Relaxed structures from a DFT study of the Σ9 (114)[1-10] symmetric tilt grain boundary in rock-salt TiN

They can include metastable forms and reference structures, such as a clean host or a free molecule. Learned potentials proposed many of the starting structures, and made any amorphous part.

One form of the boundary (48 N and 48 Ti atoms), relaxed in r2SCAN:
96
Lattice="2.9926 0 0 0 12.6965 0 0 0 26.1805" pbc="T T T"
N 2.244 0.71 0.223
Ti 2.244 7.053 0.295
N 0.748 8.473 0.745
Ti 0.748 2.103 0.788
N 2.244 3.531 1.238
Ti 2.244 9.865 1.287
N 0.748 11.29 1.735
Ti 0.748 4.921 1.789
Ti 2.244 12.685 2.192
N 2.244 6.335 2.29
Ti 0.748 7.766 2.74
N 0.748 1.401 2.753
Ti 2.244 2.856 3.231
N 2.244 9.177 3.269
N 0.748 4.236 3.764
Ti 0.748 10.64 3.826
Ti 2.244 5.709 4.215
N 2.244 12.014 4.221
Ti 0.748 0.683 4.599
N 0.748 7.015 4.812
Ti 2.244 8.437 5.155
N 2.244 2.028 5.319
Ti 0.748 3.334 5.643
N 0.748 9.796 5.599
N 0.748 3.448 7.509
Ti 0.748 9.682 7.465
N 2.244 8.376 7.789
Ti 2.244 2.089 7.953
N 0.748 0.667 8.296
Ti 0.748 7.031 8.509
N 2.244 5.666 8.887
Ti 2.244 12.057 8.893
Ti 0.748 4.292 9.282
N 0.748 10.584 9.344
N 2.244 2.829 9.839
Ti 2.244 9.204 9.877
Ti 0.748 1.418 10.368
N 0.748 7.75 10.355
N 2.244 12.683 10.818
Ti 2.244 6.336 10.916
Ti 0.748 11.269 11.319
N 0.748 4.941 11.373
Ti 2.244 3.517 11.821
N 2.244 9.879 11.87
Ti 0.748 8.452 12.32
N 0.748 2.125 12.363
Ti 2.244 0.705 12.813
N 2.244 7.058 12.885
N 0.748 11.987 13.313
Ti 0.748 5.643 13.385
N 2.244 4.223 13.835
Ti 2.244 10.593 13.879
N 0.748 9.166 14.328
Ti 0.748 2.831 14.377
N 2.244 1.407 14.825
Ti 2.244 7.776 14.879
Ti 0.748 0.012 15.282
N 0.748 6.362 15.38
Ti 2.244 4.93 15.83
N 2.244 11.295 15.843
Ti 0.748 9.841 16.321
N 0.748 3.519 16.36
Ti 2.244 2.057 16.916
N 2.244 8.461 16.854
N 0.748 0.683 17.311
Ti 0.748 6.988 17.305
Ti 2.244 12.014 17.689
N 2.244 5.681 17.902
Ti 0.748 4.259 18.245
N 0.748 10.668 18.41
N 2.244 2.9 18.689
Ti 2.244 9.363 18.733
Ti 2.244 3.014 20.556
N 2.244 9.248 20.6
N 0.748 4.32 20.879
Ti 0.748 10.608 21.043
N 2.244 12.03 21.386
Ti 2.244 5.665 21.599
Ti 0.748 0.64 21.983
N 0.748 7.031 21.978
N 2.244 2.112 22.435
Ti 2.244 8.405 22.372
N 0.748 9.867 22.929
Ti 0.748 3.493 22.967
N 2.244 4.947 23.445
Ti 2.244 11.279 23.458
N 0.748 0.013 23.908
Ti 0.748 6.36 24.007
Ti 2.244 1.427 24.41
N 2.244 7.755 24.464
Ti 0.748 9.18 24.911
N 0.748 2.817 24.96
Ti 2.244 4.245 25.41
N 2.244 10.572 25.454
Ti 0.748 11.992 25.903
N 0.748 5.639 25.975

One form of the boundary (48 N and 48 Ti atoms), relaxed in r2SCAN:
96
Lattice="2.9926 0 0 0 12.6965 0 0 0 25.4776" pbc="T T T"
N 2.244 1.889 0.034
N 0.748 9.667 0.425
Ti 0.748 3.286 0.583
N 2.244 4.709 1.048
Ti 2.244 11.043 1.007
Ti 0.748 6.169 1.539
N 0.748 12.467 1.539
N 2.244 7.56 1.918
Ti 2.244 1.225 2.041
Ti 0.748 8.912 2.305
N 0.748 2.592 2.61
Ti 2.244 4.039 3.018
N 2.244 10.315 3.001
N 0.748 5.428 3.426
Ti 0.748 11.822 3.422
N 2.244 0.412 4.108
Ti 0.748 1.753 4.532
N 0.748 7.966 4.715
Ti 2.244 9.229 4.68
Ti 2.244 6.217 4.784
N 0.748 5.172 5.88
Ti 2.244 3.781 6.24
N 2.244 9.945 6.393
N 0.748 2.281 6.588
Ti 0.748 8.609 6.971
Ti 2.244 0.9 7.302
N 2.244 7.231 7.318
N 0.748 12.227 7.738
Ti 0.748 5.866 7.761
N 2.244 4.423 8.226
Ti 2.244 10.844 8.178
Ti 0.748 3.014 8.658
N 0.748 9.4 8.809
N 2.244 1.605 9.192
Ti 2.244 7.969 9.332
Ti 0.748 0.197 9.754
N 0.748 6.562 9.793
Ti 2.244 5.142 10.241
N 2.244 11.515 10.274
N 0.748 3.722 10.682
Ti 0.748 10.091 10.744
Ti 2.244 2.323 11.203
N 2.244 8.704 11.315
N 0.748 0.918 11.74
Ti 0.748 7.28 11.762
N 2.244 5.859 12.221
Ti 2.244 12.225 12.291
Ti 0.748 4.445 12.682
N 0.748 10.808 12.773
N 2.244 3.029 13.163
Ti 2.244 9.41 13.322
Ti 0.748 1.654 13.746
N 0.748 7.987 13.787
N 2.244 0.23 14.278
Ti 2.244 6.528 14.278
N 0.748 5.137 14.657
Ti 0.748 11.472 14.78
Ti 2.244 3.785 15.044
N 2.244 10.104 15.349
N 0.748 2.381 15.74
Ti 0.748 8.657 15.757
Ti 2.244 0.875 16.161
N 2.244 7.269 16.165
N 0.748 12.284 16.847
Ti 2.244 10.943 17.271
Ti 0.748 3.468 17.419
N 2.244 4.731 17.454
Ti 0.748 6.479 17.523
N 2.244 7.525 18.619
Ti 0.748 8.916 18.978
N 0.748 2.751 19.131
N 2.244 10.415 19.326
Ti 2.244 4.088 19.71
Ti 0.748 11.796 20.041
N 0.748 5.465 20.057
N 2.244 0.47 20.477
Ti 2.244 6.83 20.5
Ti 0.748 1.853 20.917
N 0.748 8.273 20.964
Ti 2.244 9.683 21.397
N 2.244 3.297 21.548
N 0.748 11.092 21.931
Ti 0.748 4.728 22.07
N 2.244 6.134 22.531
Ti 2.244 12.499 22.493
N 0.748 1.181 23.012
Ti 0.748 7.554 22.98
N 2.244 8.974 23.421
Ti 2.244 2.605 23.483
Ti 0.748 10.374 23.942
N 0.748 3.992 24.054
Ti 2.244 5.417 24.501
N 2.244 11.778 24.479
Ti 0.748 0.472 25.03
N 0.748 6.838 24.96
Ti 2.244 8.252 25.421

One form of the boundary (46 N and 46 Ti atoms), relaxed in r2SCAN:
92
Lattice="2.9926 0 0 0 12.6965 0 0 0 27.3222" pbc="T T T"
N 1.496 3.017 0.066
N 0 10.769 0.461
Ti 0 4.425 0.561
Ti 1.496 12.169 1.024
N 1.496 5.836 1.063
N 0 0.918 1.493
Ti 0 7.257 1.489
N 1.496 8.66 1.992
Ti 1.496 2.36 2.069
Ti 0 10.073 2.447
N 0 3.755 2.601
Ti 1.496 5.24 2.985
N 1.496 11.452 2.99
Ti 0 0.172 3.439
N 0 6.571 3.571
N 1.496 1.551 3.93
Ti 1.496 8.011 3.874
N 0 9.332 4.524
Ti 0 2.96 4.58
Ti 1.496 10.758 4.861
N 0 12.08 5.583
Ti 1.496 0.784 5.81
N 1.496 3.117 6.033
Ti 0 2.638 7.354
N 1.496 1.136 7.793
Ti 0 12.414 8.302
N 1.496 11.009 8.674
N 0 3.217 9.221
Ti 0 9.678 9.344
Ti 1.496 1.895 9.712
N 1.496 8.245 9.669
N 0 0.453 10.192
Ti 0 6.941 10.321
N 1.496 5.517 10.686
Ti 1.496 11.767 10.728
Ti 0 4.087 10.992
N 0 10.363 11.209
N 1.496 2.661 11.658
Ti 1.496 8.983 11.734
Ti 0 1.204 12.151
N 0 7.561 12.206
Ti 1.496 6.142 12.742
N 1.496 12.504 12.703
N 0 4.742 13.13
Ti 0 11.074 13.174
Ti 1.496 3.364 13.638
N 1.496 9.679 13.727
N 0 1.927 14.122
Ti 0 8.271 14.222
Ti 1.496 0.528 14.685
N 1.496 6.861 14.724
Ti 0 5.439 15.15
N 0 11.779 15.154
N 1.496 4.037 15.653
Ti 1.496 10.336 15.73
Ti 0 2.624 16.108
N 0 8.942 16.262
Ti 1.496 7.457 16.646
N 1.496 1.245 16.651
Ti 0 12.525 17.1
N 0 6.125 17.232
Ti 1.496 4.686 17.535
N 1.496 11.146 17.591
N 0 3.364 18.185
Ti 0 9.737 18.241
Ti 1.496 1.939 18.523
N 0 0.616 19.244
Ti 1.496 11.913 19.471
N 1.496 9.579 19.695
Ti 0 10.058 21.015
N 1.496 11.56 21.455
Ti 0 0.283 21.963
N 1.496 1.687 22.335
N 0 9.48 22.882
Ti 0 3.018 23.005
N 1.496 4.451 23.33
Ti 1.496 10.801 23.373
N 0 12.243 23.853
Ti 0 5.756 23.983
N 1.496 7.18 24.347
Ti 1.496 0.929 24.389
Ti 0 8.609 24.653
N 0 2.334 24.87
N 1.496 10.036 25.319
Ti 1.496 3.713 25.396
Ti 0 11.493 25.812
N 0 5.136 25.867
N 1.496 0.193 26.364
Ti 1.496 6.554 26.403
Ti 0 1.623 26.836
N 0 7.955 26.791
Ti 1.496 9.332 27.299

One form of the boundary (96 N and 96 Ti atoms), relaxed in r2SCAN:
192
Lattice="5.9852 0 0 0 12.6965 0 0 0 25.44" pbc="T T T"
N 0 11.2 0.191
N 2.993 11.203 0.199
Ti 0 4.858 0.286
Ti 2.993 4.852 0.314
Ti 1.496 12.597 0.728
Ti 4.489 12.597 0.728
N 1.497 6.254 0.816
N 4.488 6.254 0.816
N 0 1.326 1.215
N 2.993 1.326 1.22
Ti 0 7.696 1.248
Ti 2.993 7.687 1.265
N 1.497 9.069 1.741
N 4.489 9.069 1.741
Ti 1.493 2.74 1.781
Ti 4.492 2.74 1.781
Ti 0 10.464 2.163
Ti 2.993 10.467 2.163
N 0 4.139 2.303
N 2.993 4.145 2.287
N 1.498 11.89 2.702
N 4.487 11.89 2.702
Ti 1.492 5.538 2.824
Ti 4.493 5.538 2.824
Ti 0 0.607 3.202
Ti 2.993 0.613 3.236
N 0 6.974 3.274
N 2.993 6.967 3.276
N 1.495 2.013 3.724
N 4.49 2.013 3.724
Ti 1.493 8.398 3.886
Ti 4.492 8.398 3.886
Ti 2.993 3.441 4.211
N 0 9.806 4.188
N 2.993 9.806 4.188
Ti 0 3.401 4.315
Ti 1.5 11.179 4.588
Ti 4.485 11.179 4.588
N 1.497 4.798 4.831
N 4.488 4.798 4.831
N 0 12.57 5.188
N 2.993 12.573 5.193
Ti 0 6.334 5.408
Ti 2.993 6.37 5.412
Ti 1.443 1.254 5.597
Ti 4.542 1.254 5.597
N 1.488 7.567 5.594
N 4.497 7.567 5.594
N 0 2.551 6.493
Ti 1.515 4.102 6.838
Ti 4.47 4.102 6.838
N 2.993 5.493 7.117
Ti 0 11.887 7.133
Ti 2.993 11.932 7.11
N 0 5.391 7.157
N 1.498 10.563 7.421
N 4.487 10.563 7.421
N 2.993 2.945 7.998
Ti 0 9.188 8.089
Ti 2.993 9.202 8.091
Ti 1.542 1.489 8.448
Ti 4.443 1.489 8.448
N 1.496 7.806 8.541
N 4.49 7.806 8.541
Ti 2.993 6.371 8.84
N 0 0.083 8.943
Ti 0 6.381 8.863
N 2.993 0.094 8.966
N 1.488 5.036 9.537
N 4.497 5.036 9.537
Ti 1.493 11.38 9.497
Ti 4.493 11.38 9.497
Ti 2.993 3.64 9.892
N 0 9.915 9.957
N 2.993 9.921 9.956
Ti 0 3.703 10.075
N 1.493 2.219 10.411
N 4.493 2.219 10.411
Ti 1.496 8.496 10.54
Ti 4.49 8.496 10.54
Ti 0 0.799 10.907
Ti 2.993 0.814 10.927
N 0 7.119 10.995
N 2.993 7.132 11.002
Ti 1.51 5.758 11.517
Ti 4.476 5.758 11.517
N 1.497 12.08 11.469
N 4.488 12.08 11.469
Ti 0 10.641 11.937
Ti 2.993 10.636 11.929
N 0 4.323 11.981
N 2.993 4.332 11.974
Ti 1.508 2.907 12.439
Ti 4.477 2.907 12.439
N 1.496 9.252 12.509
N 4.489 9.252 12.509
N 0 1.496 12.911
N 2.993 1.494 12.919
Ti 0 7.839 13.006
Ti 2.993 7.845 13.034
Ti 1.496 0.1 13.448
Ti 4.489 0.1 13.448
N 1.497 6.443 13.536
N 4.488 6.443 13.536
N 0 11.37 13.935
N 2.993 11.37 13.94
Ti 0 5 13.968
Ti 2.993 5.009 13.985
N 1.497 3.628 14.461
N 4.489 3.628 14.461
Ti 1.493 9.957 14.501
Ti 4.492 9.957 14.501
Ti 0 2.233 14.883
Ti 2.993 2.23 14.883
N 0 8.558 15.023
N 2.993 8.552 15.007
N 1.498 0.807 15.422
N 4.487 0.807 15.422
Ti 1.492 7.159 15.544
Ti 4.493 7.159 15.544
Ti 0 12.09 15.922
N 0 5.723 15.994
N 2.993 5.73 15.996
Ti 2.993 12.084 15.956
N 1.495 10.683 16.444
N 4.49 10.683 16.444
Ti 1.493 4.299 16.606
Ti 4.492 4.299 16.606
N 0 2.89 16.908
N 2.993 2.891 16.908
Ti 2.993 9.255 16.931
Ti 0 9.295 17.035
Ti 1.5 1.517 17.308
Ti 4.485 1.517 17.308
N 1.497 7.899 17.551
N 4.488 7.899 17.551
N 0 0.126 17.908
N 2.993 0.124 17.913
Ti 2.993 6.326 18.132
Ti 0 6.362 18.128
N 1.488 5.129 18.314
N 4.497 5.129 18.314
Ti 1.443 11.443 18.317
Ti 4.542 11.443 18.317
N 0 10.146 19.213
Ti 1.515 8.594 19.558
Ti 4.47 8.594 19.558
Ti 2.993 0.765 19.83
N 2.993 7.204 19.837
Ti 0 0.81 19.853
N 0 7.305 19.877
N 1.498 2.134 20.141
N 4.487 2.134 20.141
N 2.993 9.751 20.718
Ti 0 3.508 20.809
Ti 2.993 3.495 20.811
Ti 1.542 11.207 21.168
Ti 4.443 11.207 21.168
N 1.496 4.89 21.261
N 4.49 4.89 21.261
Ti 0 6.315 21.583
Ti 2.993 6.326 21.56
N 0 12.614 21.663
N 2.993 12.602 21.686
Ti 1.493 1.317 22.217
Ti 4.493 1.317 22.217
N 1.488 7.661 22.257
N 4.497 7.661 22.257
Ti 2.993 9.057 22.612
N 0 2.781 22.677
N 2.993 2.775 22.676
Ti 0 8.994 22.795
N 1.493 10.478 23.131
N 4.493 10.478 23.131
Ti 1.496 4.2 23.26
Ti 4.49 4.2 23.26
Ti 0 11.897 23.627
Ti 2.993 11.883 23.647
N 0 5.578 23.715
N 2.993 5.565 23.722
N 1.497 0.617 24.189
N 4.488 0.617 24.189
Ti 1.51 6.938 24.237
Ti 4.476 6.938 24.237
Ti 2.993 2.061 24.649
Ti 0 2.056 24.657
N 0 8.373 24.701
N 2.993 8.365 24.694
N 1.496 3.444 25.229
N 4.489 3.444 25.229
Ti 1.508 9.79 25.159
Ti 4.477 9.79 25.159

The cleaved cell (48 N and 48 Ti atoms, net moment 1.7 μB), relaxed in r2SCAN:
96
Lattice="2.9926 0 0 0 12.6965 0 0 0 39.1805" pbc="T T F"
N 0.749 3.303 7.478
Ti 0.749 9.71 7.485
N 2.245 8.428 7.769
Ti 2.245 2.178 7.917
N 0.749 0.648 8.291
Ti 0.749 7.086 8.463
N 2.245 5.685 8.8
Ti 2.245 12.076 8.832
Ti 0.749 4.303 9.119
N 0.749 10.573 9.273
N 2.245 2.842 9.777
Ti 2.245 9.185 9.84
N 0.749 7.75 10.323
Ti 0.749 1.4 10.351
N 2.245 12.681 10.77
Ti 2.245 6.329 10.865
N 0.749 4.934 11.289
Ti 0.749 11.271 11.253
Ti 2.245 3.54 11.77
N 2.245 9.876 11.826
N 0.749 2.135 12.309
Ti 0.749 8.442 12.28
Ti 2.245 0.699 12.758
N 2.245 7.055 12.831
Ti 0.749 5.648 13.322
N 0.749 11.986 13.259
N 2.245 4.228 13.781
Ti 2.245 10.596 13.827
Ti 0.749 2.827 14.305
N 0.749 9.166 14.278
N 2.245 1.411 14.772
Ti 2.245 7.773 14.827
Ti 0.749 0.024 15.229
N 0.749 6.361 15.327
Ti 2.245 4.93 15.775
N 2.245 11.3 15.79
N 0.749 3.522 16.301
Ti 0.749 9.842 16.268
N 2.245 8.464 16.801
Ti 2.245 2.065 16.865
N 0.749 0.688 17.254
Ti 0.749 6.99 17.253
Ti 2.245 12.018 17.637
N 2.245 5.682 17.847
Ti 0.749 4.262 18.195
N 0.749 10.675 18.353
N 2.245 2.903 18.637
Ti 2.245 9.368 18.677
Ti 2.245 3.02 20.503
N 2.245 9.252 20.543
N 0.749 4.327 20.827
Ti 0.749 10.61 20.986
N 2.245 12.03 21.333
Ti 2.245 5.67 21.544
Ti 0.749 0.642 21.927
N 0.749 7.036 21.926
Ti 2.245 8.413 22.316
N 2.245 2.115 22.379
Ti 0.749 3.494 22.912
N 0.749 9.87 22.879
N 2.245 4.951 23.391
Ti 2.245 11.278 23.406
N 0.749 0.013 23.854
Ti 0.749 6.372 23.952
Ti 2.245 1.425 24.353
N 2.245 7.759 24.408
N 0.749 2.818 24.902
Ti 0.749 9.175 24.875
Ti 2.245 4.248 25.354
N 2.245 10.576 25.399
N 0.749 5.638 25.922
Ti 0.749 11.996 25.858
N 2.245 0.706 26.35
Ti 2.245 7.047 26.423
Ti 0.749 2.094 26.9
N 0.749 8.483 26.872
N 2.245 3.527 27.354
Ti 2.245 9.888 27.411
Ti 0.749 4.923 27.928
N 0.749 11.283 27.892
Ti 2.245 12.677 28.315
N 2.245 6.333 28.411
Ti 0.749 7.748 28.83
N 0.749 1.402 28.858
Ti 2.245 2.836 29.341
N 2.245 9.19 29.404
N 0.749 4.225 29.907
Ti 0.749 10.652 30.061
Ti 2.245 5.728 30.349
N 2.245 12.033 30.38
Ti 0.749 0.738 30.718
N 0.749 6.996 30.889
Ti 2.245 8.526 31.264
N 2.245 2.08 31.411
Ti 0.749 3.362 31.695
N 0.749 9.651 31.702

The cleaved cell (48 N and 48 Ti atoms, net moment 1.9 μB), relaxed in r2SCAN:
96
Lattice="2.9926 0 0 0 12.6965 0 0 0 39.1805" pbc="T T F"
Ti 0.733 9.683 7.228
N 2.23 8.405 7.515
Ti 2.23 2.01 7.729
N 0.733 0.704 7.993
Ti 0.733 7.063 8.22
N 2.23 5.645 8.523
Ti 2.23 12.07 8.598
N 0.733 10.575 9.012
Ti 0.733 4.363 9.083
N 2.23 2.845 9.518
Ti 2.23 9.195 9.581
Ti 0.733 1.426 10.076
N 0.733 7.757 10.075
N 2.23 12.687 10.53
Ti 2.23 6.336 10.614
Ti 0.733 11.257 11.01
N 0.733 4.928 11.055
Ti 2.23 3.504 11.503
N 2.23 9.874 11.573
Ti 0.733 8.45 12.031
N 0.733 2.116 12.066
Ti 2.23 0.69 12.516
N 2.23 7.051 12.58
N 0.733 11.979 13.01
Ti 0.733 5.623 13.068
N 2.23 4.216 13.536
Ti 2.23 10.591 13.58
N 0.733 9.156 14.028
Ti 0.733 2.829 14.081
N 2.23 1.397 14.524
Ti 2.23 7.762 14.579
Ti 0.733 0.005 14.985
N 0.733 6.346 15.069
Ti 2.23 4.924 15.533
N 2.23 11.287 15.547
Ti 0.733 9.828 16.015
N 0.733 3.511 16.058
Ti 2.23 2.049 16.616
N 2.23 8.452 16.553
N 0.733 0.677 17.014
Ti 0.733 6.976 17.003
Ti 2.23 12.008 17.39
N 2.23 5.673 17.601
Ti 0.733 4.249 17.945
N 0.733 10.66 18.111
N 2.23 2.89 18.391
Ti 2.23 9.356 18.429
Ti 2.23 3.008 20.256
N 2.23 9.229 20.294
N 0.733 4.315 20.586
Ti 0.733 10.596 20.728
N 2.23 12.016 21.079
Ti 2.23 5.653 21.301
Ti 0.733 0.621 21.679
N 0.733 7.019 21.688
N 2.23 2.101 22.132
Ti 2.23 8.401 22.066
N 0.733 9.854 22.631
Ti 0.733 3.482 22.665
N 2.23 4.933 23.15
Ti 2.23 11.263 23.145
N 0.733 12.692 23.61
Ti 0.733 6.35 23.719
Ti 2.23 1.414 24.103
N 2.23 7.748 24.153
Ti 0.733 9.158 24.635
N 0.733 2.801 24.656
Ti 2.23 4.22 25.126
N 2.23 10.56 25.149
Ti 0.733 11.972 25.604
N 0.733 5.622 25.684
N 2.23 0.685 26.103
Ti 2.23 7.043 26.166
N 0.733 8.46 26.626
Ti 0.733 2.082 26.668
N 2.23 3.519 27.119
Ti 2.23 9.858 27.165
N 0.733 11.262 27.637
Ti 0.733 4.94 27.664
Ti 2.23 12.667 28.086
N 2.23 6.31 28.179
N 0.733 1.373 28.616
Ti 0.733 7.709 28.584
Ti 2.23 2.77 29.08
N 2.23 9.161 29.156
N 0.733 4.194 29.659
Ti 0.733 10.621 29.8
N 2.23 12.001 30.124
Ti 2.23 5.647 30.344
Ti 0.733 0.716 30.482
N 0.733 7.003 30.614
Ti 2.23 8.519 31.024
N 2.23 2.003 31.117
Ti 0.733 3.489 31.512
N 0.733 9.633 31.457
N 2.23 4.638 31.952
